Relaxed structures from a DFT study of InMe3 adsorbed on fluorinated bixbyite In2O3(111), with 10.1 F per nm²

They can include metastable forms and reference structures, such as a clean host or a free molecule. Learned potentials proposed many of the starting structures, and made any amorphous part.

A slab (C3F18H9In49O63), relaxed in r2SCAN+rVV10 with the first 40 atoms held:
142
Lattice="14.3236 0 0 -7.1618 12.4046 0 0 0 30" pbc="T T F"
O -0.072 6.263 5
O 1.769 9.211 5
O -1.705 9.331 5
O 3.417 6.011 5.369
O -3.668 6.436 5.37
O 0.243 12.359 5.369
O 10.505 0.03 5.508
O 8.788 2.981 5.468
O 1.933 3.287 5.507
O 5.347 3.3 5.468
O 7.343 6.12 5.468
O 9.039 9.083 5.508
In -0.003 8.268 5.784
In 6.966 1.944 5.857
In 9.152 5.06 5.857
In 5.36 5.396 5.857
In -1.804 5.543 5.966
In 3.259 8.071 5.965
In -1.462 11.191 5.966
In 10.611 2.016 6.104
In 3.6 2.203 6.105
In 1.517 5.307 6.093
In 7.268 8.181 6.105
In -3.327 8.433 6.094
In 1.802 11.065 6.093
In 0.326 2.225 6.333
In -5.4 11.005 6.333
In 5.066 11.575 6.333
O 1.904 0.682 6.372
O 12.775 1.308 6.37
O 6.798 10.41 6.373
O 5.116 0.781 6.595
O 11.085 4.04 6.595
O 5.277 7.579 6.595
O -0.346 4.232 6.854
O 3.665 9.989 6.854
O -3.326 10.585 6.854
O 1.596 7.308 7.069
O -1.633 7.364 7.07
O 0.03 10.133 7.069
O 7.228 2.213 7.928
O 5.42 5.039 7.949
O 8.802 5.144 7.924
O 10.545 1.826 8.215
O 3.443 2.393 8.23
O 7.461 8.187 8.23
O -3.924 8.282 8.347
O 1.977 11.611 8.338
O 1.934 4.901 8.418
O 0.301 2.006 8.494
O -5.619 11.126 8.471
O 5.304 11.686 8.462
In 2.045 0.834 8.814
In 5.339 1.296 8.781
In 12.574 1.358 8.777
In 10.517 4.043 8.758
In 5.608 7.099 8.791
In 6.856 10.205 8.819
In 7.132 4.074 8.979
In 0.026 4.18 9.003
In -3.597 10.291 8.967
In 3.547 10.331 8.965
In 8.723 1.153 9.082
In 8.932 6.946 9.116
In 1.788 6.977 9.124
In -2.058 7.393 9.12
In 0.246 10.463 9.133
In 3.812 4.279 9.223
O 5.172 9.068 9.504
O -3.263 12.323 9.461
O 6.856 0.079 9.618
O -1.934 3.418 9.56
O -0.273 6.328 9.609
O -1.608 9.476 9.565
O 1.809 9.04 9.731
O 10.794 5.931 9.783
O 3.824 6.492 9.764
O 8.913 3.254 9.944
O 7.096 5.93 9.933
O 5.491 3.065 10.003
O 1.718 0.781 10.894
O 12.69 0.927 10.868
O 7.157 10.469 10.955
O 3.675 10.792 11.034
O -3.859 10.182 11.127
O 9.044 0.84 11.155
O 0.195 4.025 11.17
O 8.832 7.564 11.181
F 1.736 6.394 11.327
O 3.479 4.259 11.36
O -2 7.494 11.53
F 5.879 7.467 11.548
O 0.131 10.542 11.537
In -1.602 2.949 11.691
In -1.772 9.53 11.735
In 5.313 9.541 11.729
In -3.719 12.28 11.685
In 0.043 0.043 11.835
In 7.118 0.196 11.806
In -0.341 6.193 11.793
O 5.188 0.92 11.892
In 1.984 9.564 11.916
In 9.096 2.972 12.04
F 7.056 3.868 11.957
In 7.461 6.029 12.01
In 3.836 6.397 11.956
In 10.562 6.487 11.955
In 10.869 0.208 12.053
In 5.031 2.998 12.229
In 8.748 9.411 12.16
F -2.134 4.973 12.342
O 3.619 8.414 12.447
O 9.273 5.016 12.496
O 10.982 2.244 12.607
In 1.762 3.849 12.553
F 0.367 8.139 12.556
F -0.144 1.92 12.95
F -5.469 11.454 12.999
F 5.482 11.627 12.956
F 2.697 2.129 13.066
F 5.537 5.611 13.109
F -2.28 10.965 13.094
F 7.759 1.706 13.202
F -4.066 8.291 13.245
F 6.91 9.291 13.214
F 2.344 11.315 13.208
F 0.311 5.137 13.494
F 2.873 5.389 13.594
F 7.685 6.907 13.892
C 5.121 3.019 14.385
H 4.795 2.039 14.727
H 6.15 3.188 14.684
H 4.451 3.785 14.775
H 4.982 8.539 14.934
H 3.752 7.267 15.14
H 8.092 4.294 15.258
In 6.215 6.201 15.296
C 4.695 7.663 15.513
C 7.585 4.78 16.091
H 4.584 7.936 16.562
H 7.104 4.037 16.721
H 8.325 5.333 16.671

A slab (C3F18H9In49O63), relaxed in r2SCAN+rVV10 with the first 40 atoms held:
142
Lattice="14.3236 0 0 -7.1618 12.4046 0 0 0 30" pbc="T T F"
O -0.072 6.263 5
O 1.769 9.211 5
O -1.705 9.331 5
O 3.417 6.011 5.369
O -3.668 6.436 5.37
O 0.243 12.359 5.369
O 10.505 0.03 5.508
O 8.788 2.981 5.468
O 1.933 3.287 5.507
O 5.347 3.3 5.468
O 7.343 6.12 5.468
O 9.039 9.083 5.508
In -0.003 8.268 5.784
In 6.966 1.944 5.857
In 9.152 5.06 5.857
In 5.36 5.396 5.857
In -1.804 5.543 5.966
In 3.259 8.071 5.965
In -1.462 11.191 5.966
In 10.611 2.016 6.104
In 3.6 2.203 6.105
In 1.517 5.307 6.093
In 7.268 8.181 6.105
In -3.327 8.433 6.094
In 1.802 11.065 6.093
In 0.326 2.225 6.333
In -5.4 11.005 6.333
In 5.066 11.575 6.333
O 1.904 0.682 6.372
O 12.775 1.308 6.37
O 6.798 10.41 6.373
O 5.116 0.781 6.595
O 11.085 4.04 6.595
O 5.277 7.579 6.595
O -0.346 4.232 6.854
O 3.665 9.989 6.854
O -3.326 10.585 6.854
O 1.596 7.308 7.069
O -1.633 7.364 7.07
O 0.03 10.133 7.069
O 7.228 2.213 7.928
O 5.42 5.039 7.949
O 8.802 5.144 7.924
O 10.545 1.826 8.215
O 3.443 2.393 8.229
O 7.461 8.187 8.23
O -3.923 8.282 8.347
O 1.978 11.611 8.338
O 1.934 4.902 8.418
O 0.301 2.006 8.494
O -5.619 11.127 8.471
O 5.304 11.686 8.462
In 2.045 0.834 8.814
In 5.339 1.295 8.781
In 12.574 1.358 8.777
In 10.517 4.043 8.757
In 5.608 7.098 8.791
In 6.856 10.205 8.819
In 7.132 4.073 8.979
In 0.026 4.181 9.002
In -3.597 10.291 8.967
In 3.547 10.331 8.965
In 8.723 1.153 9.082
In 8.932 6.947 9.115
In 1.789 6.977 9.125
In -2.058 7.393 9.12
In 0.246 10.463 9.133
In 3.812 4.279 9.223
O 5.172 9.068 9.503
O -3.263 12.323 9.461
O 6.856 0.079 9.618
O -1.934 3.418 9.559
O -0.272 6.328 9.609
O -1.608 9.476 9.565
O 1.809 9.04 9.731
O 10.794 5.931 9.783
O 3.824 6.491 9.764
O 8.913 3.254 9.944
O 7.096 5.93 9.932
O 5.491 3.065 10.003
O 1.718 0.782 10.894
O 12.69 0.928 10.868
O 7.157 10.469 10.954
O 3.675 10.792 11.035
O -3.859 10.182 11.128
O 9.044 0.84 11.155
O 0.195 4.026 11.169
O 8.832 7.564 11.181
F 1.737 6.394 11.327
O 3.478 4.257 11.359
O -1.999 7.494 11.531
F 5.879 7.467 11.547
O 0.131 10.542 11.538
In -1.602 2.949 11.69
In -1.772 9.53 11.735
In 5.313 9.54 11.729
In -3.719 12.281 11.686
In 0.043 0.043 11.835
In 7.119 0.196 11.806
In -0.341 6.193 11.793
O 5.189 0.92 11.892
In 1.985 9.563 11.916
In 9.097 2.972 12.04
F 7.057 3.866 11.955
In 7.461 6.028 12.009
In 3.836 6.396 11.957
In 10.562 6.487 11.955
In 10.869 0.208 12.054
In 5.031 2.997 12.228
In 8.747 9.411 12.16
F -2.134 4.973 12.342
O 3.62 8.413 12.448
O 9.273 5.016 12.496
O 10.983 2.244 12.607
In 1.76 3.845 12.552
F 0.367 8.139 12.557
F -0.14 1.923 12.948
F -5.469 11.455 12.999
F 5.483 11.629 12.956
F 2.7 2.127 13.067
F 5.537 5.608 13.106
F -2.28 10.965 13.095
F 7.76 1.706 13.202
F -4.067 8.291 13.245
F 6.909 9.292 13.213
F 2.345 11.314 13.208
F 0.31 5.134 13.493
F 2.871 5.386 13.593
F 7.682 6.908 13.89
C 5.124 3.023 14.383
H 4.814 2.038 14.729
H 6.151 3.207 14.681
H 4.443 3.78 14.773
H 4.943 8.493 14.936
H 8.123 4.294 15.234
H 3.743 7.197 15.172
In 6.225 6.181 15.299
C 4.683 7.617 15.527
C 7.624 4.776 16.075
H 8.367 5.34 16.64
H 4.583 7.898 16.575
H 7.162 4.029 16.715

A slab (C3F18H9In49O63), relaxed in r2SCAN+rVV10 with the first 40 atoms held:
142
Lattice="14.3236 0 0 -7.1618 12.4046 0 0 0 30" pbc="T T F"
O -0.072 6.263 5
O 1.769 9.211 5
O -1.705 9.331 5
O 3.417 6.011 5.369
O -3.668 6.436 5.37
O 0.243 12.359 5.369
O 10.505 0.03 5.508
O 8.788 2.981 5.468
O 1.933 3.287 5.507
O 5.347 3.3 5.468
O 7.343 6.12 5.468
O 9.039 9.083 5.508
In -0.003 8.268 5.784
In 6.966 1.944 5.857
In 9.152 5.06 5.857
In 5.36 5.396 5.857
In -1.804 5.543 5.966
In 3.259 8.071 5.965
In -1.462 11.191 5.966
In 10.611 2.016 6.104
In 3.6 2.203 6.105
In 1.517 5.307 6.093
In 7.268 8.181 6.105
In -3.327 8.433 6.094
In 1.802 11.065 6.093
In 0.326 2.225 6.333
In -5.4 11.005 6.333
In 5.066 11.575 6.333
O 1.904 0.682 6.372
O 12.775 1.308 6.37
O 6.798 10.41 6.373
O 5.116 0.781 6.595
O 11.085 4.04 6.595
O 5.277 7.579 6.595
O -0.346 4.232 6.854
O 3.665 9.989 6.854
O -3.326 10.585 6.854
O 1.596 7.308 7.069
O -1.633 7.364 7.07
O 0.03 10.133 7.069
O 7.258 2.188 7.937
O 5.423 5.039 7.941
O 8.798 5.148 7.937
O 10.549 1.838 8.235
O 3.445 2.366 8.239
O 7.458 8.169 8.251
O 1.912 4.919 8.378
O -3.928 8.273 8.399
O 1.986 11.607 8.38
O 0.302 1.998 8.539
O -5.596 11.147 8.514
O 5.303 11.672 8.495
In 5.363 1.273 8.736
In 10.522 4.044 8.741
In 12.577 1.345 8.768
In 5.588 7.085 8.768
In 6.87 10.198 8.819
In 2.058 0.844 8.877
In 7.141 4.073 8.911
In 0.019 4.198 8.973
In -3.574 10.291 8.979
In 3.56 10.292 8.966
In 8.749 1.147 9.1
In 3.772 4.29 9.137
In 8.912 6.937 9.146
In 1.763 6.993 9.113
In -2.07 7.384 9.117
In 0.258 10.478 9.136
O 5.202 9.03 9.549
O -3.212 12.324 9.547
O -1.94 3.408 9.576
O -0.295 6.331 9.616
O -1.576 9.467 9.597
O 6.881 0.126 9.72
O 1.814 9.046 9.748
O 10.762 5.906 9.836
O 3.802 6.477 9.76
O 5.49 3.08 9.931
O 8.917 3.288 9.991
O 7.056 5.87 9.976
O 1.821 0.868 11.031
O 12.684 0.962 10.955
O 7.165 10.466 10.982
O 0.21 4.083 11.15
O 3.726 10.724 11.054
O 9.175 0.88 11.201
O 3.3 4.187 11.239
O -3.826 10.135 11.162
F 1.686 6.508 11.338
O 8.758 7.457 11.257
In -1.512 2.974 11.638
O -2.038 7.451 11.585
O 0.191 10.573 11.578
F 5.808 7.341 11.702
In 5.337 9.446 11.747
In -3.611 12.23 11.727
In 0.109 0.027 11.849
In -0.362 6.188 11.805
In -1.677 9.48 11.756
In 7.16 0.21 11.885
In 3.755 6.362 11.935
In 2 9.531 11.933
In 9.076 2.894 12.036
In 4.912 3.051 11.975
In 7.347 5.913 12.036
In 10.517 6.444 11.957
In 10.94 0.099 12.071
O 5.241 1.03 12.135
F 7.043 3.584 12.119
In 8.762 9.381 12.151
F -2.227 4.875 12.375
O 3.607 8.377 12.487
In 1.702 3.767 12.591
F 0.265 8.183 12.595
O 9.24 4.919 12.727
F 5.347 5.117 12.753
O 11.07 2.22 12.88
F 0.038 2.068 12.971
F -5.443 11.425 13.034
F -2.211 10.986 13.065
F 5.566 11.725 13.058
F 6.939 9.178 13.206
F 3.152 2.476 13.312
F -4.17 8.192 13.312
F 2.433 11.305 13.259
F 7.997 1.539 13.368
F 0.214 5.085 13.513
F 2.791 5.356 13.538
F 7.518 6.55 14.009
C 11.235 2.419 14.313
H 11.395 3.48 14.513
H 12.106 1.858 14.656
H 10.343 2.061 14.831
H -2.811 5.992 14.818
In 8.905 5.209 14.969
H 6.489 4.107 15.146
H 7.664 2.776 15.235
C 10.715 6.203 15.534
C 7.436 3.782 15.58
H -3.779 7.276 15.559
H -3.281 5.854 16.514
H 7.35 3.783 16.666

A slab (C3F18H9In49O63), relaxed in r2SCAN+rVV10 with the first 40 atoms held:
142
Lattice="14.3236 0 0 -7.1618 12.4046 0 0 0 30" pbc="T T F"
O -0.072 6.263 5
O 1.769 9.211 5
O -1.705 9.331 5
O 3.417 6.011 5.369
O -3.668 6.436 5.37
O 0.243 12.359 5.369
O 10.505 0.03 5.508
O 8.788 2.981 5.468
O 1.933 3.287 5.507
O 5.347 3.3 5.468
O 7.343 6.12 5.468
O 9.039 9.083 5.508
In -0.003 8.268 5.784
In 6.966 1.944 5.857
In 9.152 5.06 5.857
In 5.36 5.396 5.857
In -1.804 5.543 5.966
In 3.259 8.071 5.965
In -1.462 11.191 5.966
In 10.611 2.016 6.104
In 3.6 2.203 6.105
In 1.517 5.307 6.093
In 7.268 8.181 6.105
In -3.327 8.433 6.094
In 1.802 11.065 6.093
In 0.326 2.225 6.333
In -5.4 11.005 6.333
In 5.066 11.575 6.333
O 1.904 0.682 6.372
O 12.775 1.308 6.37
O 6.798 10.41 6.373
O 5.116 0.781 6.595
O 11.085 4.04 6.595
O 5.277 7.579 6.595
O -0.346 4.232 6.854
O 3.665 9.989 6.854
O -3.326 10.585 6.854
O 1.596 7.308 7.069
O -1.633 7.364 7.07
O 0.03 10.133 7.069
O 7.227 2.213 7.928
O 5.42 5.039 7.949
O 8.802 5.144 7.924
O 10.545 1.826 8.215
O 3.443 2.393 8.23
O 7.461 8.187 8.23
O -3.924 8.282 8.347
O 1.977 11.611 8.338
O 1.934 4.901 8.418
O 0.301 2.006 8.494
O -5.619 11.126 8.47
O 5.304 11.686 8.462
In 2.045 0.833 8.813
In 5.339 1.295 8.781
In 12.574 1.358 8.777
In 10.517 4.043 8.758
In 5.607 7.098 8.791
In 6.856 10.205 8.819
In 7.132 4.073 8.979
In 0.026 4.18 9.003
In -3.597 10.291 8.967
In 3.547 10.331 8.965
In 8.723 1.153 9.082
In 8.932 6.946 9.116
In 1.788 6.977 9.124
In -2.058 7.393 9.12
In 0.246 10.463 9.133
In 3.812 4.278 9.223
O 5.172 9.067 9.504
O -3.263 12.323 9.461
O 6.856 0.079 9.618
O -1.935 3.418 9.56
O -0.273 6.328 9.609
O -1.608 9.476 9.565
O 1.809 9.04 9.731
O 10.794 5.931 9.783
O 3.824 6.492 9.764
O 8.913 3.254 9.944
O 7.096 5.93 9.933
O 5.491 3.065 10.003
O 1.717 0.781 10.893
O 12.69 0.927 10.868
O 7.157 10.469 10.955
O 3.675 10.792 11.034
O -3.859 10.182 11.128
O 9.044 0.84 11.155
O 0.195 4.025 11.169
O 8.831 7.564 11.181
F 1.736 6.394 11.327
O 3.478 4.258 11.359
O -2 7.494 11.531
F 5.878 7.467 11.548
O 0.131 10.542 11.537
In -1.602 2.949 11.691
In -1.772 9.53 11.735
In 5.313 9.54 11.73
In -3.72 12.281 11.685
In 0.043 0.043 11.835
In 7.118 0.196 11.806
In -0.341 6.193 11.793
O 5.188 0.92 11.892
In 1.984 9.563 11.916
In 9.096 2.972 12.04
F 7.057 3.866 11.957
In 7.46 6.028 12.01
In 3.835 6.396 11.956
In 10.561 6.487 11.955
In 10.869 0.208 12.054
In 5.031 2.998 12.229
In 8.747 9.411 12.16
F -2.134 4.973 12.342
O 3.619 8.414 12.448
O 9.273 5.016 12.495
O 10.982 2.243 12.608
In 1.76 3.847 12.553
F 0.366 8.139 12.557
F -0.143 1.921 12.949
F -5.469 11.454 12.999
F 5.482 11.627 12.956
F 2.696 2.127 13.066
F 5.536 5.607 13.106
F -2.28 10.965 13.095
F 7.76 1.706 13.203
F -4.067 8.29 13.246
F 6.91 9.291 13.213
F 2.345 11.314 13.208
F 0.31 5.135 13.494
F 2.872 5.388 13.593
F 7.679 6.904 13.893
C 5.116 3.018 14.385
H 4.787 2.038 14.726
H 6.145 3.184 14.687
H 4.447 3.785 14.774
H 4.958 8.513 14.94
H 8.096 4.282 15.243
H 3.743 7.228 15.153
In 6.215 6.185 15.298
C 4.684 7.634 15.522
C 7.597 4.769 16.081
H 4.576 7.907 16.57
H 7.124 4.025 16.717
H 8.342 5.325 16.651

A slab (C3F18H9In49O63), relaxed in r2SCAN+rVV10 with the first 40 atoms held:
142
Lattice="14.3236 0 0 -7.1618 12.4046 0 0 0 30" pbc="T T F"
O -0.072 6.263 5
O 1.769 9.211 5
O -1.705 9.331 5
O 3.417 6.011 5.369
O -3.668 6.436 5.37
O 0.243 12.359 5.369
O 10.505 0.03 5.508
O 8.788 2.981 5.468
O 1.933 3.287 5.507
O 5.347 3.3 5.468
O 7.343 6.12 5.468
O 9.039 9.083 5.508
In -0.003 8.268 5.784
In 6.966 1.944 5.857
In 9.152 5.06 5.857
In 5.36 5.396 5.857
In -1.804 5.543 5.966
In 3.259 8.071 5.965
In -1.462 11.191 5.966
In 10.611 2.016 6.104
In 3.6 2.203 6.105
In 1.517 5.307 6.093
In 7.268 8.181 6.105
In -3.327 8.433 6.094
In 1.802 11.065 6.093
In 0.326 2.225 6.333
In -5.4 11.005 6.333
In 5.066 11.575 6.333
O 1.904 0.682 6.372
O 12.775 1.308 6.37
O 6.798 10.41 6.373
O 5.116 0.781 6.595
O 11.085 4.04 6.595
O 5.277 7.579 6.595
O -0.346 4.232 6.854
O 3.665 9.989 6.854
O -3.326 10.585 6.854
O 1.596 7.308 7.069
O -1.633 7.364 7.07
O 0.03 10.133 7.069
O 7.219 2.227 7.924
O 5.407 5.052 7.949
O 8.787 5.138 7.914
O 10.546 1.824 8.213
O 3.438 2.382 8.242
O 7.462 8.184 8.225
O -3.921 8.268 8.313
O 1.96 11.626 8.335
O 1.93 4.905 8.413
O 0.322 1.998 8.514
O -5.624 11.145 8.487
O 5.311 11.677 8.454
In 5.336 1.305 8.748
In 12.578 1.354 8.758
In 10.53 4.024 8.753
In 5.609 7.104 8.793
In 6.856 10.191 8.825
In 2.049 0.838 8.87
In 7.141 4.102 8.959
In 0.046 4.167 9.044
In -3.624 10.256 8.978
In 3.539 10.333 8.957
In 8.712 1.167 9.083
In 8.941 6.932 9.083
In 1.778 6.991 9.123
In -2.056 7.375 9.11
In 0.224 10.488 9.138
In 3.776 4.293 9.231
O 5.168 9.067 9.516
O -3.248 12.302 9.459
O 6.828 0.117 9.635
O -1.906 3.402 9.565
O -0.259 6.3 9.578
O -1.626 9.479 9.568
O 10.807 5.891 9.733
O 1.798 9.054 9.712
O 3.827 6.486 9.775
O 5.476 3.111 9.948
O 8.914 3.262 9.936
O 7.075 5.939 9.962
O 12.698 0.904 10.821
O 1.79 0.794 11.02
O 7.195 10.429 10.966
O 3.653 10.819 11.002
O 8.937 7.548 11.088
O 9.022 0.859 11.151
O -3.91 10.143 11.16
O 0.219 4.038 11.286
F 1.725 6.529 11.323
O 3.356 4.215 11.388
O -2.005 7.433 11.416
O 0.123 10.581 11.491
In -3.616 12.189 11.621
In -1.565 2.921 11.695
F 5.957 7.586 11.651
In -1.744 9.445 11.746
In 7.095 0.219 11.834
In -0.349 6.178 11.759
In 5.303 9.605 11.769
In -7.131 12.383 11.771
In 10.572 6.433 11.921
In 3.847 6.481 11.932
In 1.965 9.593 11.894
In 10.849 0.219 12.029
O 5.162 1.017 11.955
In 9.111 2.946 12.049
F 7.096 3.705 11.976
In 7.473 6.047 12.039
In 5.066 3.122 12.06
In 8.728 9.23 12.288
F -2.159 4.942 12.354
O 3.615 8.486 12.444
O 9.247 4.996 12.491
F 0.229 8.237 12.511
O 11 2.237 12.591
F 5.521 5.393 12.691
In 1.796 4.011 12.841
F 5.409 11.618 12.923
F -0.365 1.654 13.011
F -2.194 10.988 13.023
F -3.807 8.334 13.178
F 2.32 11.331 13.189
F -5.354 11.515 13.192
F 7.797 1.627 13.263
F 6.926 9.617 13.318
F 8.037 7.381 13.511
F 0.281 5.427 13.562
F 2.911 5.682 13.6
H 2.021 1.628 13.744
F 4.531 3.011 13.963
C 1.809 2.491 14.384
H 0.819 2.463 14.825
H 4.415 0.721 14.908
H 2.636 2.737 15.042
H 13.596 0.383 15.234
H 6.744 11.042 15.355
H -2.736 11.414 15.428
In -5.26 12.345 15.357
C -3.16 12.399 15.61
C 7.012 12.022 15.75
H 4.225 0.316 16.627
H 6.818 12.065 16.82

A slab (C3F18H9In49O63), relaxed in r2SCAN+rVV10 with the first 40 atoms held:
142
Lattice="14.3236 0 0 -7.1618 12.4046 0 0 0 30" pbc="T T F"
O -0.072 6.263 5
O 1.769 9.211 5
O -1.705 9.331 5
O 3.417 6.011 5.369
O -3.668 6.436 5.37
O 0.243 12.359 5.369
O 10.505 0.03 5.508
O 8.788 2.981 5.468
O 1.933 3.287 5.507
O 5.347 3.3 5.468
O 7.343 6.12 5.468
O 9.039 9.083 5.508
In -0.003 8.268 5.784
In 6.966 1.944 5.857
In 9.152 5.06 5.857
In 5.36 5.396 5.857
In -1.804 5.543 5.966
In 3.259 8.071 5.965
In -1.462 11.191 5.966
In 10.611 2.016 6.104
In 3.6 2.203 6.105
In 1.517 5.307 6.093
In 7.268 8.181 6.105
In -3.327 8.433 6.094
In 1.802 11.065 6.093
In 0.326 2.225 6.333
In -5.4 11.005 6.333
In 5.066 11.575 6.333
O 1.904 0.682 6.372
O 12.775 1.308 6.37
O 6.798 10.41 6.373
O 5.116 0.781 6.595
O 11.085 4.04 6.595
O 5.277 7.579 6.595
O -0.346 4.232 6.854
O 3.665 9.989 6.854
O -3.326 10.585 6.854
O 1.596 7.308 7.069
O -1.633 7.364 7.07
O 0.03 10.133 7.069
O 7.272 2.188 7.907
O 5.461 5.06 7.915
O 8.802 5.148 7.913
O 10.562 1.808 8.208
O 3.446 2.368 8.208
O 7.461 8.176 8.232
O 1.898 4.888 8.348
O -3.929 8.315 8.37
O 1.989 11.587 8.353
O 0.309 2.006 8.517
O -5.612 11.168 8.507
O 5.311 11.663 8.472
In 2.05 0.86 8.845
In 5.372 1.276 8.754
In 12.579 1.337 8.771
In 10.518 4.032 8.75
In 5.619 7.062 8.821
In 6.868 10.187 8.819
In 7.193 4.077 8.921
In -0.01 4.198 8.989
In -3.561 10.307 9.028
In 3.559 10.305 8.974
In 8.746 1.127 9.081
In 3.802 4.296 9.059
In 8.934 6.945 9.126
In 1.772 6.974 9.103
In -2.064 7.436 9.15
In 0.229 10.443 9.161
O 5.193 9.019 9.532
O -3.283 12.372 9.534
O 6.87 0.076 9.618
O -1.939 3.385 9.553
O -0.299 6.294 9.553
O 10.781 5.913 9.728
O 3.805 6.428 9.746
O 1.837 9.038 9.701
O -1.612 9.509 9.671
O 5.536 3.118 9.833
O 8.928 3.215 9.944
O 7.105 5.888 9.967
O 12.745 0.915 10.879
O 7.165 10.452 10.945
O 1.762 1.062 11.042
O 9.122 0.8 11.148
O 3.326 3.996 11.099
O 3.752 10.722 11.071
O 0.11 4.023 11.244
F 1.68 6.212 11.157
O 8.799 7.544 11.171
O -3.842 10.235 11.201
O -2.04 7.443 11.451
F 5.724 7.236 11.636
O 0.175 10.562 11.57
In -1.657 2.918 11.675
In -0.374 6.151 11.748
In 5.307 9.354 11.735
In -3.631 12.374 11.739
In 7.185 0.194 11.823
O 5.334 1.093 11.81
In -7.103 12.391 11.822
In 5.038 3.081 11.899
In 10.538 6.45 11.906
In 2.017 9.559 11.889
F 7.057 3.703 12.045
In 3.626 6.225 11.956
In -1.748 9.51 12.023
In 10.912 0.138 12.103
In 9.138 2.914 12.054
In 7.427 5.962 12.077
In 8.766 9.402 12.13
In 1.752 3.148 12.166
F -2.207 4.893 12.288
F 0.54 8.047 12.282
O 9.278 4.954 12.422
O 3.547 8.273 12.432
O 11.017 2.171 12.668
F 5.111 5.013 12.825
F 0.029 1.939 12.972
F -5.515 11.495 12.983
F 5.55 11.663 13.006
F 3.26 2.068 13.121
F 6.913 9.149 13.134
F -2.387 11.378 13.083
F 2.42 11.261 13.248
F 7.889 1.606 13.269
F 2.328 4.918 13.277
F -4.239 8.178 13.301
F -0.289 5.873 13.801
F 7.286 6.48 13.959
H -0.553 8.333 14.072
C -1.456 8.936 14.155
H -2.4 8.427 14.353
H 11.258 4.995 14.743
H -1.315 9.791 14.81
H 10.477 6.552 15.124
C -3.113 5.818 15.458
In -1.174 6.685 15.61
H 1.413 7.204 15.888
H 10.891 5.426 16.422
C 0.612 7.226 16.626
H 0.52 8.229 17.038
H 0.838 6.525 17.427

A slab (C3F18H9In49O63), relaxed in r2SCAN+rVV10 with the first 40 atoms held:
142
Lattice="14.3236 0 0 -7.1618 12.4046 0 0 0 30" pbc="T T F"
O -0.072 6.263 5
O 1.769 9.211 5
O -1.705 9.331 5
O 3.417 6.011 5.369
O -3.668 6.436 5.37
O 0.243 12.359 5.369
O 10.505 0.03 5.508
O 8.788 2.981 5.468
O 1.933 3.287 5.507
O 5.347 3.3 5.468
O 7.343 6.12 5.468
O 9.039 9.083 5.508
In -0.003 8.268 5.784
In 6.966 1.944 5.857
In 9.152 5.06 5.857
In 5.36 5.396 5.857
In -1.804 5.543 5.966
In 3.259 8.071 5.965
In -1.462 11.191 5.966
In 10.611 2.016 6.104
In 3.6 2.203 6.105
In 1.517 5.307 6.093
In 7.268 8.181 6.105
In -3.327 8.433 6.094
In 1.802 11.065 6.093
In 0.326 2.225 6.333
In -5.4 11.005 6.333
In 5.066 11.575 6.333
O 1.904 0.682 6.372
O 12.775 1.308 6.37
O 6.798 10.41 6.373
O 5.116 0.781 6.595
O 11.085 4.04 6.595
O 5.277 7.579 6.595
O -0.346 4.232 6.854
O 3.665 9.989 6.854
O -3.326 10.585 6.854
O 1.596 7.308 7.069
O -1.633 7.364 7.07
O 0.03 10.133 7.069
O 7.244 2.195 7.923
O 5.425 5.046 7.935
O 8.792 5.146 7.928
O 10.557 1.813 8.219
O 3.436 2.37 8.223
O 7.46 8.171 8.24
O 1.903 4.918 8.369
O -3.933 8.28 8.371
O 1.979 11.615 8.352
O 0.317 1.997 8.514
O -5.601 11.146 8.499
O 5.315 11.673 8.474
In 5.358 1.282 8.733
In 12.588 1.347 8.786
In 10.511 4.026 8.759
In 5.601 7.084 8.79
In 6.873 10.195 8.828
In 2.06 0.842 8.87
In 7.152 4.07 8.941
In 0.01 4.187 8.989
In -3.576 10.284 8.977
In 3.562 10.324 8.971
In 8.739 1.153 9.106
In 3.769 4.297 9.126
In 8.917 6.934 9.148
In 1.761 6.996 9.118
In -2.075 7.382 9.119
In 0.256 10.49 9.136
O 5.196 9.043 9.537
O -3.22 12.32 9.509
O -1.941 3.398 9.562
O -0.287 6.328 9.596
O -1.577 9.471 9.572
O 6.851 0.115 9.68
O 3.8 6.483 9.749
O 1.822 9.061 9.729
O 10.774 5.909 9.78
O 5.47 3.088 9.903
O 8.908 3.235 9.956
O 7.058 5.886 9.971
O 12.795 0.932 10.9
O 1.843 0.852 11.007
O 7.197 10.449 10.97
O 3.738 10.79 11.041
O 0.17 4.058 11.148
O -3.813 10.146 11.147
O 9.097 0.821 11.173
O 3.286 4.178 11.21
O 8.778 7.506 11.218
F 1.685 6.502 11.326
O -2.049 7.456 11.503
O 0.179 10.584 11.537
In -1.574 2.95 11.687
F 5.812 7.358 11.688
In -1.669 9.467 11.739
In 5.339 9.486 11.737
In -3.601 12.227 11.702
In 0.13 0.024 11.841
In -0.376 6.177 11.787
In 7.151 0.228 11.87
In 3.765 6.381 11.93
In 2.006 9.589 11.911
In 4.917 3.064 11.959
F 7.033 3.536 12.046
In 10.516 6.432 11.952
In 10.933 0.181 12.087
O 5.224 1.035 12.073
In 9.134 2.891 12.072
In 7.388 5.894 12.054
In 8.786 9.373 12.159
F -2.175 4.949 12.355
O 3.598 8.408 12.431
O 9.225 4.937 12.459
F 0.233 8.198 12.536
O 11.051 2.21 12.63
In 1.692 3.756 12.566
F 5.351 5.111 12.697
F 0.117 2.051 12.936
F -2.181 10.998 13.022
F -5.424 11.421 13.013
F 5.582 11.64 12.98
F 6.937 9.184 13.199
F 2.427 11.29 13.234
F 7.93 1.543 13.342
F 3.166 2.476 13.27
F -4.088 8.207 13.27
F 0.268 5.115 13.483
F 2.823 5.339 13.505
F 7.49 6.599 13.961
H 4.427 8.294 14.737
H 4.55 6.545 15.07
H -5.086 8.975 15.33
C 4.753 7.544 15.46
H 7.952 10.205 15.483
In 6.889 7.708 15.779
C 8.363 9.286 15.903
H 4.193 7.671 16.387
H 6.905 5.123 16.776
H 8.572 5.817 16.88
H 8.671 9.467 16.932
C 7.514 5.97 17.08
H 7.329 6.261 18.112
